Relaxed structures from a DFT study of an O vacancy near the interface of amorphous SiO2 on amorphous InGaZnO4

They can include metastable forms and reference structures, such as a clean host or a free molecule. Learned potentials proposed many of the starting structures, and made any amorphous part.

A periodic cell (Ga40In40O299Si70Zn40, charge +1, net moment 1 μB), relaxed in HSE06:
489
Lattice="11 11 0 -11 11 0 0 0 26.3236" pbc="T T T"
O -4.124 4.56 -0.001
O 4.757 10.322 0.012
Si -1.684 10.084 0.088
Si 9.307 10.086 0.106
O -3.374 9.973 0.177
O 7.617 9.971 0.185
O -1.238 11.554 0.405
O 9.749 11.557 0.424
O -4.283 12.902 0.417
O 6.708 12.903 0.404
O 1.556 7.494 0.52
O 1.552 18.501 0.526
Zn -2.162 2.162 0.578
Zn 0.435 5.807 0.585
Zn -2.157 13.152 0.577
O -6.356 14.76 0.567
O 4.645 14.773 0.554
Zn 0.434 16.812 0.584
O 2.163 2.506 0.719
Ga -4.726 11.16 0.714
Ga 6.267 11.165 0.715
O 2.166 13.505 0.717
O -8.846 10.461 0.815
O 2.135 10.455 0.811
In -5.606 5.808 0.919
In 5.386 5.801 0.912
O -1.47 6.054 0.989
O -1.472 17.05 1
O -4.35 7.463 1.115
O 6.649 7.452 1.107
O -1.002 9.049 1.162
O -1.009 20.051 1.178
In -2.381 7.606 1.87
Ga 0.922 8.724 1.911
In -2.387 18.604 1.873
Ga 0.922 19.721 1.922
Zn 2.991 3.876 1.973
Zn 2.998 14.877 1.968
O -1.949 3.225 2.176
O 1.045 4.735 2.192
In -9.1 12.011 2.193
In 1.897 12.011 2.19
O -1.951 14.222 2.169
O 1.046 15.735 2.185
O -4.967 10.779 2.474
O 6.035 10.787 2.477
O 4.31 5.412 2.672
Zn -6.401 9.389 2.734
Zn 4.598 9.393 2.723
O 4.315 16.413 2.676
O 2.709 8.469 2.844
Ga -0.314 3.609 2.864
O -8.29 8.467 2.851
Ga -0.316 14.61 2.854
O -0.031 7.489 3.092
O -10.259 10.261 3.117
O 0.736 10.258 3.118
O -0.031 18.487 3.097
O -5.015 13.836 3.195
O 5.987 13.841 3.197
O 0.442 2.01 3.32
O 0.44 13.012 3.313
O -7.501 10.939 3.361
O 3.497 10.942 3.351
O -7.88 13.535 3.438
Zn -3.152 13.492 3.446
O 3.117 13.537 3.433
Zn 7.85 13.495 3.454
Zn 3.651 6.995 3.75
O -2.839 8.552 3.652
O 8.155 8.555 3.65
Zn -3.6 10.3 3.84
Zn 7.402 10.307 3.846
Ga -5.465 15.507 3.794
Ga 5.541 15.511 3.801
Zn 3.655 17.994 3.758
O -3.996 5.612 3.931
Zn 0.799 5.906 3.892
O -4 16.607 3.917
Zn 0.801 16.902 3.887
In -5.976 12.202 4.014
In 5.023 12.205 4.01
Ga -8.776 9.854 4.165
Ga 2.225 9.854 4.159
O -2.457 11.842 4.226
O 8.544 11.847 4.237
O -5.869 8.218 4.275
O 5.128 8.22 4.264
O -0.649 4.526 4.5
O -0.654 15.527 4.489
In -0.375 0.619 4.646
In -0.376 11.617 4.638
Zn 6.829 7.398 4.833
In -1.052 8.167 4.777
In -1.06 19.158 4.779
O 2.407 6.141 4.946
Zn -4.165 7.401 4.85
O 2.404 17.139 4.945
Ga -8.462 13.2 5.163
Ga 2.533 13.203 5.157
O -4.837 10.895 5.265
O 6.16 10.898 5.268
In -2.593 4.95 5.373
O -9.28 11.558 5.4
O 1.718 11.558 5.392
In -2.6 15.945 5.364
O -6.254 15.575 5.459
O 4.745 15.578 5.463
O -3.713 14.17 5.598
O 7.29 14.178 5.604
O -8.396 9.013 5.718
O 2.608 9.017 5.715
O -0.474 9.847 5.722
O -0.465 20.839 5.712
O -2.413 6.96 5.83
O -2.431 17.956 5.822
O -6.765 12.878 5.901
O 4.227 12.876 5.891
Zn -5.944 9.319 5.976
Zn 5.052 9.321 5.964
O 0.183 7.027 6.119
O 0.171 18.013 6.12
O -0.907 1.86 6.307
O 1.852 3.555 6.256
Zn -0.143 3.653 6.324
Ga 3.134 4.97 6.288
In -3.087 12.245 6.338
O -0.903 12.86 6.297
O 1.849 14.555 6.257
Zn -0.147 14.654 6.305
Ga 3.132 15.972 6.292
In 7.914 12.257 6.352
Ga 1.89 7.524 6.521
Ga 1.877 18.521 6.516
Ga -5.368 14.514 6.731
Ga 5.645 14.541 6.744
O -4.778 7.954 6.966
O 6.213 7.953 6.96
In 1.968 10.487 7.246
O -1.559 4.794 7.292
In -9.023 10.483 7.254
O -1.564 15.785 7.278
O 2.991 6.372 7.455
Ga -0.993 6.633 7.514
O 4.236 10.16 7.548
O -2.852 10.521 7.465
O 8.168 10.52 7.457
O 2.971 17.372 7.457
Ga -0.996 17.618 7.521
Zn -0.987 9.837 7.595
O -6.765 10.148 7.561
Ga -6.519 11.971 7.636
Ga 4.476 11.985 7.615
O -4.889 12.828 7.593
O 6.103 12.849 7.596
Zn -0.968 20.822 7.585
O -4.422 4.924 7.686
O -4.433 15.898 7.687
Ga -3.483 8.85 7.896
Ga 7.519 8.85 7.87
O -7.026 14.877 7.903
O 3.976 14.886 7.904
O 1.603 8.623 8.201
O -8.276 12.252 8.18
O 2.721 12.255 8.174
O 1.57 19.622 8.192
Zn -0.66 1.656 8.334
O -1.791 8.13 8.269
Zn -0.647 12.656 8.323
O -1.797 19.124 8.257
Zn -5.307 6.635 8.393
Zn 5.694 6.615 8.37
O -2.528 13.213 8.429
O 8.462 13.239 8.444
Ga 2.374 3.01 8.461
O -10.708 10.978 8.457
O 0.294 10.975 8.458
Ga 2.378 14.014 8.46
Ga -3.037 4.044 8.593
Ga -3.043 15.009 8.575
O 0.545 3.251 8.749
O 0.357 6.166 8.8
O 0.551 14.247 8.764
O 0.345 17.159 8.817
In 2.296 6.954 9.403
Ga -4.2 12.457 9.369
Ga 6.764 12.523 9.387
In 2.279 17.975 9.403
O -6.661 7.636 9.508
O 4.362 7.632 9.504
O -4.167 9.099 9.605
O 6.825 9.141 9.574
Ga -0.221 4.678 9.666
In -6.259 9.618 9.699
In 4.726 9.628 9.654
O -5.987 11.708 9.672
O 5.003 11.724 9.67
Ga -0.22 15.667 9.677
Zn -6.182 15.057 9.805
Zn 4.8 15.095 9.822
O -2.055 4.877 9.942
O -4.387 14.277 9.92
O 6.6 14.33 9.929
O -2.052 15.831 9.918
Zn 0.917 9.62 9.981
Zn 0.904 20.641 9.989
O -7.898 14.008 10.261
O 3.096 14.011 10.26
O -4.712 6.139 10.433
O -4.674 17.139 10.425
O 3.515 5.549 10.581
O 3.467 16.559 10.579
O 2.865 10.105 10.75
In 8.312 9.794 10.819
O -8.15 10.115 10.754
O -3.338 11.681 10.795
O 7.628 11.771 10.822
In -2.656 9.646 10.901
O -0.69 10.297 10.887
O 10.289 10.352 10.875
In -7.842 12.111 11.011
In 3.16 12.107 11
O 1.404 7.97 11.106
O 1.377 18.993 11.108
Ga -3.073 5.846 11.213
Ga -3.048 16.787 11.193
O 0.538 4.958 11.335
Ga -6.229 6.731 11.312
Ga 4.808 6.735 11.288
O 0.488 15.946 11.38
O -1.224 2.485 11.466
Zn 2.376 4.284 11.535
O -1.224 13.448 11.466
Zn 2.347 15.272 11.53
O -1.958 18.187 11.641
O -2.019 7.275 11.669
In -3.256 13.591 11.768
In 7.748 13.686 11.8
Ga -0.4 0.883 11.893
Ga -0.397 11.843 11.873
O 1.298 1.56 12.026
O 1.296 12.541 12.017
O -6.252 8.472 12.076
O 4.768 8.46 12.079
O -5.262 13.45 12.349
In 0.135 6.891 12.351
O 5.742 13.518 12.368
In 0.141 17.884 12.366
O -3.37 15.566 12.54
Zn -0.436 3.831 12.63
O -3.392 4.647 12.578
Zn -0.5 14.816 12.637
In -8.298 8.904 12.724
In 2.713 8.882 12.716
O 7.543 9.486 12.741
O -3.416 9.473 12.826
O 4.635 5.71 13.09
O -7.376 12.109 13.085
O 3.64 12.123 13.067
O 4.564 16.704 13.07
O 2.242 6.842 13.404
O 9.922 10.993 13.443
O 2.169 17.832 13.388
Zn -2.472 18.931 13.369
O 2.522 4.167 13.471
Zn -2.483 7.883 13.544
Ga -5.238 9.175 13.54
Ga 5.78 9.234 13.484
O -1.021 11.022 13.472
Si 5.139 12.554 13.55
O 2.459 15.155 13.464
Si -5.864 12.507 13.554
O -0.756 5.492 13.662
O -0.587 8.352 13.707
O -5.049 11.11 13.693
O 5.967 11.151 13.67
O -0.903 16.518 13.72
O -9.648 10.06 13.773
O 1.408 10.062 13.795
Zn -3.063 11.166 13.787
Zn 7.933 11.212 13.755
In -5.023 15.178 13.814
O -0.627 19.325 13.759
Si 3.181 5.618 13.908
In 5.97 15.235 13.892
Si 3.121 16.608 13.889
In 1.943 2.075 14.015
In 1.931 13.046 13.996
O -2.739 13.067 14.027
O 8.262 13.101 14.015
O -0.11 2.678 14.153
Si -0.13 9.827 14.183
O -0.118 13.729 14.182
Si -0.173 20.827 14.185
O -4.32 7.753 14.422
O 6.903 7.756 14.467
O -6.907 9.21 14.523
O 4.188 9.176 14.532
O -5.856 13.542 14.77
O 5.122 13.553 14.787
Si -1.499 2.541 14.988
Si -1.499 13.479 14.999
Si -1.223 5.446 15.209
Si -1.308 16.364 15.253
O -2.331 6.627 15.448
O -4.382 16.207 15.447
O -4.631 5.294 15.531
O 3.538 5.639 15.491
O 3.423 16.645 15.473
O -1.875 4.013 15.558
Si -3.981 6.718 15.643
Si -3.934 17.679 15.644
O -0.615 9.944 15.743
O -1.879 14.934 15.658
O -0.642 20.987 15.742
O 2.111 12.913 15.961
O -8.859 13.026 15.985
O 0.069 5.68 16.133
Si -6.93 9.69 16.085
Si 4.146 9.672 16.091
O -1.227 1.531 16.215
O -1.214 12.466 16.211
O -0.171 16.87 16.239
O -5.6 10.583 16.294
O 5.424 10.63 16.286
O 2.809 10.438 16.532
O -8.234 10.53 16.503
O -3.083 10.745 16.483
O 7.918 10.804 16.508
Si -1.472 10.941 16.677
Si 9.528 11.007 16.68
Si 3.642 5.113 17.028
Si 3.545 16.135 17.008
O 6.774 7.279 17.089
O -4.36 7.379 17.062
O 4.386 8.43 17.08
O -6.782 8.458 17.102
Si 2.495 11.928 17.141
Si -8.505 12.007 17.148
O -6.547 14.741 17.077
O 4.304 14.736 17.089
Si -4.469 11.167 17.26
Si 6.531 11.231 17.271
O -4.662 12.767 17.417
O 6.305 12.824 17.414
O 2.138 4.979 17.614
Si 0.611 5.515 17.631
O 2.01 16.022 17.552
Si 0.509 16.591 17.687
Si -5.754 7.491 17.881
Si 5.359 7.465 17.911
Si 4.933 13.537 17.945
O 4.527 6.097 17.978
O -7.19 12.422 18.017
O 3.797 12.389 18.006
Si -6.006 13.517 17.958
O 4.412 17.115 17.965
O -1.068 10.726 18.213
O 9.958 10.759 18.205
O 1.295 11.837 18.215
O -9.704 11.927 18.225
O 0.579 7 18.276
O 0.526 18.06 18.354
O -0.358 4.538 18.486
O -0.436 15.579 18.518
O -4.518 10.514 18.736
O 6.481 10.56 18.742
Si -0.046 0.712 19.063
Si -0.056 11.681 19.052
O -0.866 13.067 19.241
O -0.89 2.071 19.286
O -5.282 8.07 19.326
O 5.845 8.078 19.327
O -5.628 14.083 19.432
O 5.324 14.108 19.413
O 2.614 8.097 19.589
O 2.587 19.141 19.645
Si 1.164 7.384 19.715
Si -0.628 3.58 19.759
Si -0.662 14.568 19.762
Si 1.15 18.415 19.786
Si -5.128 9.591 19.904
Si 5.904 9.613 19.906
O 4.365 9.928 20.304
O -6.645 9.973 20.343
O 3.143 4.027 20.438
O 0.184 8.408 20.487
O -10.692 11.045 20.479
O 0.283 11.041 20.486
O 3.101 14.994 20.454
O 1.349 6.032 20.563
O 1.354 17.035 20.58
O 0.174 19.414 20.589
O 0.679 3.52 20.694
O -1.865 4.114 20.678
O 0.637 14.536 20.703
Si -6.282 14.839 20.683
Si 4.685 14.855 20.674
O -1.915 15.058 20.679
O 5.299 5.34 20.888
Si 3.345 8.81 20.852
Si -7.661 8.854 20.897
O 5.226 16.372 20.864
Si 1.793 4.585 21.096
Si 1.766 15.581 21.114
O -4.261 9.755 21.246
Si 0.628 9.723 21.335
O 6.743 9.797 21.259
Si 0.63 20.759 21.381
O 4.062 7.64 21.724
O 2.203 9.578 21.694
O -6.947 7.68 21.768
O -8.798 9.62 21.752
O -6.043 13.986 22.031
O 4.971 14.014 22.02
Si -5.995 6.413 22.078
Si 5.032 6.398 22.08
Si -2.17 3.969 22.26
Si -2.19 14.963 22.27
O -4.523 6.947 22.42
O 6.484 6.977 22.432
O 7.547 14.035 22.511
O -3.474 14.044 22.556
O 1.938 4.736 22.687
O -0.146 9.788 22.728
O 1.912 15.733 22.706
O -2.098 8.034 22.833
Si -4.22 10.355 22.766
Si 6.764 10.38 22.787
O -2.09 19.061 22.837
O -0.161 20.867 22.761
O -4.904 11.818 22.861
O 6.08 11.841 22.877
O -0.842 3.428 22.999
O -2.457 5.412 22.989
Si -4.895 13.413 23.003
Si 6.12 13.439 22.989
O -0.855 14.429 23.004
O -2.45 16.428 22.96
O -2.638 10.602 23.064
O 8.341 10.622 23.108
Si -3.143 6.876 23.208
Si -3.126 17.89 23.205
O 4.383 5.569 23.339
O 4.363 16.575 23.335
Si -1.554 9.463 23.399
Si 9.438 9.491 23.421
O -4.868 9.356 23.831
O 6.104 9.375 23.84
Si 2.929 5.07 23.899
Si 2.918 16.07 23.907
O -5.237 13.853 24.526
O 5.795 13.904 24.51
Si -0.438 3.459 24.57
Si -0.443 14.463 24.572
O 2.37 6.354 24.727
O 2.364 17.35 24.745
O 0.73 2.377 24.826
O 2.964 3.708 24.788
O -3.415 6.912 24.815
O 0.726 13.382 24.826
O 2.966 14.702 24.786
O -3.396 17.919 24.812
O -1.316 9.414 24.985
O -1.32 20.414 25.005
O -8.173 9.094 25.076
O 2.826 9.094 25.073
O -8.025 11.934 25.101
O 2.968 11.93 25.102
O -0.116 4.949 25.166
O -0.123 15.954 25.167
O -1.87 3.192 25.319
O -1.874 14.195 25.325
Si 2.241 2.378 25.424
Si 2.238 13.376 25.423
In -2.303 5.277 25.639
In -4.806 8.454 25.624
In 6.195 8.45 25.622
Si 2.752 7.588 25.708
In -2.307 16.277 25.651
Si 2.751 18.59 25.716
Si -7.837 10.493 25.876
Si 3.155 10.49 25.879
Si -5.058 14.211 26.09
Si 5.949 14.225 26.085
O -6.696 7.295 26.193
O 4.305 7.292 26.185
O -6.23 10.323 26.317
O -4.141 15.558 26.295

A periodic cell (Ga40In40O299Si70Zn40), relaxed in HSE06:
489
Lattice="11 11 0 -11 11 0 0 0 26.3236" pbc="T T T"
O -4.117 4.562 -0.002
O 4.764 10.328 0.003
Si -1.68 10.088 0.085
Si 9.309 10.085 0.1
O -3.368 9.973 0.179
O 7.619 9.972 0.183
O -1.237 11.559 0.398
O 9.751 11.557 0.411
O -4.279 12.903 0.414
O 6.714 12.905 0.401
O 1.56 7.499 0.52
O 4.653 14.774 0.549
O 1.556 18.505 0.529
Zn -2.157 2.162 0.58
Zn 0.438 5.81 0.589
Zn -2.155 13.157 0.587
O -6.35 14.76 0.563
Zn 0.434 16.814 0.588
O 2.171 2.513 0.719
Ga -4.719 11.162 0.717
Ga 6.271 11.167 0.716
O 2.174 13.514 0.72
O -8.823 10.473 0.817
O 2.145 10.467 0.811
In -5.602 5.808 0.921
In 5.39 5.802 0.91
O -1.467 6.058 0.986
O -1.472 17.055 0.995
O -4.343 7.461 1.11
O 6.65 7.453 1.102
O -0.994 9.053 1.157
O -1.005 20.051 1.172
In -2.374 7.612 1.869
Ga 0.927 8.724 1.917
In -2.387 18.608 1.871
Ga 0.924 19.715 1.935
Zn 2.99 3.88 1.98
Zn 2.995 14.883 1.979
O -1.952 3.225 2.176
O 1.043 4.736 2.193
In -9.09 12.014 2.198
In 1.902 12.017 2.196
O -1.957 14.225 2.179
O 1.042 15.737 2.19
O -4.964 10.775 2.474
O 6.037 10.788 2.476
O 4.31 5.411 2.669
Zn 4.604 9.395 2.733
O 4.314 16.412 2.676
O 2.711 8.472 2.845
Zn -6.396 9.387 2.751
Ga -0.316 3.608 2.865
O -8.287 8.466 2.859
Ga -0.32 14.612 2.862
O -0.032 7.489 3.091
O -10.252 10.26 3.114
O 0.742 10.26 3.119
O -0.032 18.485 3.103
O -5.017 13.831 3.194
O 5.983 13.839 3.195
O 0.435 2.004 3.308
O 0.431 13.008 3.306
O -7.495 10.938 3.37
O 3.5 10.944 3.353
O -7.884 13.534 3.442
O 3.113 13.54 3.442
Zn -3.151 13.501 3.471
Zn 7.848 13.497 3.46
O -2.836 8.557 3.646
O 8.158 8.561 3.644
Zn 3.651 6.994 3.752
Zn -3.594 10.305 3.849
Ga -5.465 15.504 3.794
Ga 5.538 15.508 3.805
Zn 3.653 17.991 3.768
O -3.997 5.607 3.928
Zn 0.794 5.906 3.903
Zn 7.402 10.308 3.852
O -4 16.602 3.914
Zn 0.797 16.901 3.902
In -5.969 12.199 4.024
In 5.025 12.204 4.019
Ga -8.776 9.859 4.175
Ga 2.228 9.859 4.164
O -2.452 11.844 4.239
O 8.544 11.848 4.239
O -5.866 8.211 4.285
O 5.129 8.216 4.265
O -0.65 4.524 4.498
O -0.656 15.528 4.495
In -0.373 0.619 4.647
In -0.37 11.622 4.648
Zn -4.161 7.399 4.848
Zn 6.828 7.398 4.83
In -1.053 8.17 4.777
In -1.065 19.156 4.787
O 2.41 6.138 4.943
O 2.403 17.137 4.952
Ga -8.454 13.2 5.174
Ga 2.542 13.206 5.175
O -4.836 10.886 5.27
O 6.153 10.89 5.267
In -2.596 4.947 5.376
O -9.276 11.557 5.401
O 1.726 11.56 5.395
In -2.605 15.952 5.379
O -6.253 15.57 5.458
O 4.744 15.579 5.467
O -3.707 14.167 5.593
O 7.287 14.174 5.596
O -8.393 9.011 5.724
O 2.618 9.016 5.714
O -0.461 9.846 5.721
O -0.452 20.836 5.708
O -2.418 6.961 5.818
O -2.444 17.964 5.812
O -6.758 12.874 5.907
O 4.239 12.883 5.902
Zn -5.936 9.314 5.992
Zn 5.05 9.316 5.978
O 0.183 7.021 6.11
O 0.169 18.01 6.131
O -0.9 1.863 6.304
O 1.856 3.558 6.256
Zn -0.138 3.656 6.33
Ga 3.139 4.975 6.293
O -0.895 12.863 6.307
O 1.848 14.56 6.26
Zn -0.145 14.661 6.319
Ga 3.133 15.973 6.305
In -3.075 12.253 6.357
In 7.922 12.261 6.357
Ga 1.887 7.529 6.526
Ga 1.876 18.523 6.529
Ga -5.364 14.519 6.741
Ga 5.639 14.532 6.748
O -4.77 7.957 6.984
O 6.212 7.953 6.968
O -1.558 4.795 7.284
In -9.012 10.482 7.263
In 1.984 10.487 7.255
O -1.56 15.792 7.279
O 8.177 10.511 7.432
O 2.991 6.379 7.454
Ga -0.985 6.627 7.515
O -2.832 10.519 7.462
O 2.972 17.375 7.465
Zn -0.966 9.829 7.6
O -6.762 10.149 7.571
O 4.237 10.16 7.563
Ga 4.485 11.983 7.64
O -4.881 12.834 7.6
O 6.114 12.843 7.602
Ga -0.976 17.612 7.55
Zn -0.96 20.822 7.585
O -4.42 4.916 7.685
Ga -6.509 11.971 7.651
O -4.421 15.905 7.676
Ga 7.524 8.849 7.873
Ga -3.474 8.856 7.909
O -7.02 14.884 7.902
O 3.976 14.887 7.912
O 1.587 8.624 8.19
O -8.27 12.259 8.179
O 2.725 12.264 8.168
O 1.569 19.618 8.199
Zn -0.651 1.658 8.338
O -1.783 8.126 8.261
Zn -0.641 12.658 8.338
O -1.789 19.123 8.252
Zn -5.299 6.631 8.404
Zn 5.695 6.629 8.393
O -10.7 10.98 8.45
O -2.522 13.226 8.44
O 8.471 13.238 8.44
Ga 2.382 3.016 8.466
O 0.306 10.979 8.458
Ga 2.38 14.016 8.482
Ga -3.041 4.038 8.603
Ga -3.043 15.024 8.593
O 0.55 3.256 8.747
O 0.363 6.162 8.791
O 0.552 14.249 8.782
O 0.357 17.142 8.833
In 2.29 6.973 9.408
Ga -4.201 12.481 9.391
Ga 6.781 12.507 9.396
In 2.282 17.971 9.419
O -6.655 7.636 9.513
O 4.35 7.645 9.513
O -4.151 9.124 9.617
O 6.838 9.141 9.576
Ga -0.219 4.682 9.67
In -6.251 9.617 9.719
In 4.744 9.629 9.692
O -5.981 11.711 9.675
O 5.01 11.726 9.675
Ga -0.223 15.66 9.718
Zn -6.183 15.078 9.82
Zn 4.806 15.089 9.837
O -2.054 4.891 9.93
O -4.389 14.298 9.923
O 6.607 14.318 9.933
O -2.058 15.873 9.92
Zn 0.92 9.652 10.011
Zn 0.907 20.637 10
O -7.892 14.012 10.259
O 3.106 14.011 10.273
O -4.704 6.139 10.435
O -4.695 17.14 10.416
O 3.498 5.554 10.565
O 3.471 16.555 10.588
O -8.146 10.118 10.751
O 2.875 10.116 10.766
O -3.335 11.721 10.819
O 7.655 11.744 10.815
In -2.651 9.696 10.919
In 8.336 9.732 10.855
O -0.695 10.363 10.876
O 10.3 10.359 10.866
In -7.847 12.115 11.012
In 3.173 12.115 11.036
O 1.395 7.995 11.104
O 1.377 18.992 11.118
Ga -3.065 5.843 11.221
Ga -3.06 16.832 11.201
O 0.534 4.971 11.335
Ga -6.222 6.728 11.32
Ga 4.791 6.727 11.31
O 0.492 15.959 11.404
O -1.225 2.501 11.455
Zn 2.372 4.287 11.532
O -1.223 13.524 11.487
Zn 2.337 15.269 11.543
O -1.988 18.263 11.61
O -2.015 7.272 11.683
In -3.26 13.633 11.804
In 7.746 13.656 11.813
Ga -0.405 0.896 11.877
Ga -0.407 11.909 11.882
O 1.294 1.576 12.011
O 1.3 12.565 12.016
O -6.242 8.48 12.07
O 4.783 8.454 12.095
In 0.143 6.909 12.363
O -5.27 13.48 12.357
O 5.739 13.486 12.374
In 0.136 17.892 12.399
O -3.395 15.614 12.546
Zn -0.441 3.845 12.63
O -3.392 4.629 12.571
In -8.297 8.908 12.729
In 2.736 8.9 12.746
Zn -0.555 14.908 12.717
O -3.411 9.487 12.836
O 7.566 9.494 12.765
O 4.592 5.701 13.064
O -7.38 12.119 13.078
O 3.631 12.127 13.097
O 4.581 16.705 13.069
O 2.22 6.854 13.395
O 9.934 11.027 13.437
O 2.192 17.842 13.389
Zn -2.462 18.917 13.416
O 2.486 4.173 13.465
Zn -2.478 7.894 13.548
Ga -5.231 9.185 13.539
Ga 5.82 9.151 13.548
O -1.031 11.041 13.453
O 2.477 15.16 13.474
Si -5.869 12.524 13.551
Si 5.143 12.526 13.57
O -0.761 5.506 13.665
O -0.588 8.376 13.716
O -5.054 11.122 13.681
O 5.956 11.119 13.682
O -0.947 16.59 13.726
O -0.612 19.368 13.738
O -9.632 10.094 13.768
O 1.406 10.086 13.788
Zn -3.067 11.191 13.805
Zn 7.922 11.2 13.77
Si 3.155 5.622 13.902
In -5.028 15.208 13.875
In 5.976 15.218 13.892
Si 3.137 16.615 13.891
In 1.937 2.08 14.009
O -2.747 13.089 14.021
In 1.909 13.062 14.008
O 8.258 13.098 14.018
O -0.116 2.69 14.15
Si -0.133 9.859 14.174
O -0.129 13.734 14.191
Si -0.161 20.861 14.173
O -4.312 7.761 14.428
O 6.914 7.746 14.472
O -6.904 9.208 14.516
O 4.177 9.169 14.543
O -5.875 13.535 14.78
O 5.148 13.541 14.799
Si -1.502 2.546 14.985
Si -1.524 13.554 15.011
Si -1.218 5.449 15.214
Si -1.52 16.544 15.269
O -4.616 5.29 15.521
O 3.474 5.644 15.484
O -2.322 6.633 15.466
O -4.614 16.299 15.484
O 3.449 16.656 15.471
O -1.88 4.019 15.553
Si -3.975 6.717 15.643
O -1.943 15.004 15.593
Si -3.726 17.6 15.624
O -0.61 10.005 15.735
O -0.63 21.014 15.732
O 2.122 12.858 15.962
O -8.887 13.008 15.982
O 0.084 5.664 16.129
Si -6.933 9.683 16.079
Si 4.167 9.653 16.106
O -1.227 1.547 16.221
O -1.253 12.529 16.226
O -0.244 16.882 16.216
O -5.603 10.574 16.288
O 5.407 10.667 16.275
O -8.24 10.516 16.497
O -3.088 10.765 16.463
O 7.914 10.824 16.478
O 2.82 10.386 16.588
Si -1.48 10.994 16.666
Si 9.523 11.018 16.669
Si 3.671 5.143 17.017
Si 3.52 16.135 17.005
O 6.915 7.258 17.074
O -4.37 7.363 17.065
O -6.787 8.448 17.091
O 4.495 8.422 17.072
Si -8.518 11.993 17.142
O -6.592 14.728 17.073
O 4.278 14.732 17.093
Si -4.475 11.172 17.248
Si 2.504 11.891 17.156
Si 6.529 11.241 17.256
O -4.679 12.767 17.409
O 6.305 12.835 17.417
O 1.975 16.03 17.508
O 2.17 5.042 17.647
Si 0.626 5.516 17.629
Si 0.465 16.605 17.627
O 4.606 6.094 17.944
Si 5.499 7.433 17.852
Si -5.767 7.479 17.878
Si -6.029 13.514 17.944
Si 4.925 13.537 17.942
O -7.202 12.406 18.008
O 3.799 12.381 18.017
O 4.39 17.11 17.972
O -1.084 10.756 18.203
O 9.937 10.76 18.197
O 1.3 11.822 18.231
O -9.712 11.905 18.226
O 0.527 6.997 18.281
O 0.529 18.061 18.334
O -0.33 4.516 18.476
O -0.446 15.596 18.513
O -4.513 10.51 18.723
O 6.5 10.558 18.722
Si -0.058 0.7 19.058
Si -0.061 11.689 19.053
O -0.859 13.081 19.246
O -0.892 2.064 19.29
O -5.292 8.069 19.32
O 5.922 8.052 19.3
O -5.647 14.07 19.423
O 5.322 14.114 19.409
O 2.591 8.075 19.562
O 2.59 19.151 19.627
Si 1.138 7.378 19.709
Si -0.614 3.572 19.754
Si -0.663 14.588 19.752
Si 1.156 18.412 19.759
Si -5.128 9.592 19.891
Si 5.929 9.583 19.869
O 4.379 9.887 20.243
O -6.642 9.98 20.334
O 3.147 4.049 20.454
O 0.172 8.409 20.488
O -10.71 11.035 20.477
O 0.26 11.041 20.489
O 3.099 14.986 20.46
O 1.32 6.029 20.567
O 1.38 17.048 20.575
O 0.179 19.405 20.575
O 0.689 3.506 20.695
O -1.849 4.118 20.673
O 0.63 14.556 20.704
Si -6.278 14.833 20.677
Si 4.685 14.857 20.67
O -1.916 15.066 20.681
Si 3.347 8.791 20.804
Si -7.661 8.859 20.881
O -5.673 16.325 20.886
O 5.221 16.377 20.859
Si 1.786 4.589 21.099
Si 1.768 15.591 21.11
O -4.259 9.754 21.233
O 6.736 9.796 21.243
Si 0.634 9.723 21.326
Si 0.628 20.748 21.371
O 4.058 7.623 21.687
O -8.798 9.622 21.738
O 2.216 9.58 21.653
O -6.943 7.689 21.758
O -6.039 13.975 22.024
O 4.981 14.022 22.018
Si -5.995 6.42 22.07
Si 5.034 6.392 22.06
Si -2.159 3.972 22.253
Si -2.188 14.962 22.269
O -4.519 6.946 22.412
O 6.478 6.98 22.432
O 7.558 14.036 22.504
O -3.468 14.037 22.555
O 1.923 4.742 22.693
O -0.121 9.777 22.734
O 1.912 15.742 22.704
O -2.089 8.033 22.829
Si -4.206 10.351 22.753
Si 6.766 10.377 22.768
O -2.09 19.052 22.831
O -0.155 20.848 22.757
O -4.893 11.811 22.862
O 6.09 11.844 22.867
O -0.835 3.433 23
O -2.451 5.414 22.982
O -2.621 10.6 23.039
Si -4.89 13.407 22.999
Si 6.13 13.441 22.983
O -0.855 14.432 23.008
O -2.459 16.422 22.97
O 8.346 10.615 23.086
Si -3.139 6.878 23.201
Si -3.132 17.889 23.202
O 4.376 5.57 23.321
O 4.362 16.586 23.331
Si -1.54 9.462 23.39
Si 9.439 9.483 23.412
O -4.842 9.349 23.823
O 6.11 9.379 23.831
Si 2.926 5.077 23.893
Si 2.918 16.08 23.903
O -5.234 13.851 24.521
O 5.808 13.905 24.505
Si -0.431 3.464 24.571
Si -0.439 14.468 24.575
O 2.374 6.364 24.723
O 2.366 17.359 24.745
O 0.737 2.382 24.827
O 2.968 3.717 24.787
O -3.411 6.912 24.809
O 0.733 13.389 24.829
O 2.969 14.713 24.785
O -3.399 17.923 24.81
O -1.316 9.42 24.979
O -1.326 20.412 24.997
O -8.168 9.101 25.078
O 2.828 9.102 25.075
O -8.016 11.943 25.098
O 2.976 11.94 25.102
O -0.11 4.953 25.167
O -0.118 15.96 25.166
O -1.863 3.195 25.321
O -1.865 14.199 25.334
Si 2.248 2.385 25.424
Si 2.245 13.386 25.425
In -2.298 5.28 25.636
In -4.8 8.456 25.622
In 6.196 8.456 25.616
In -2.305 16.282 25.644
Si 2.755 7.594 25.707
Si 2.755 18.597 25.719
Si -7.824 10.502 25.873
Si 3.161 10.499 25.878
Si -5.054 14.211 26.085
Si 5.957 14.227 26.081
O -6.692 7.299 26.195
O 4.308 7.296 26.183
O -6.215 10.328 26.3
O -4.137 15.56 26.287
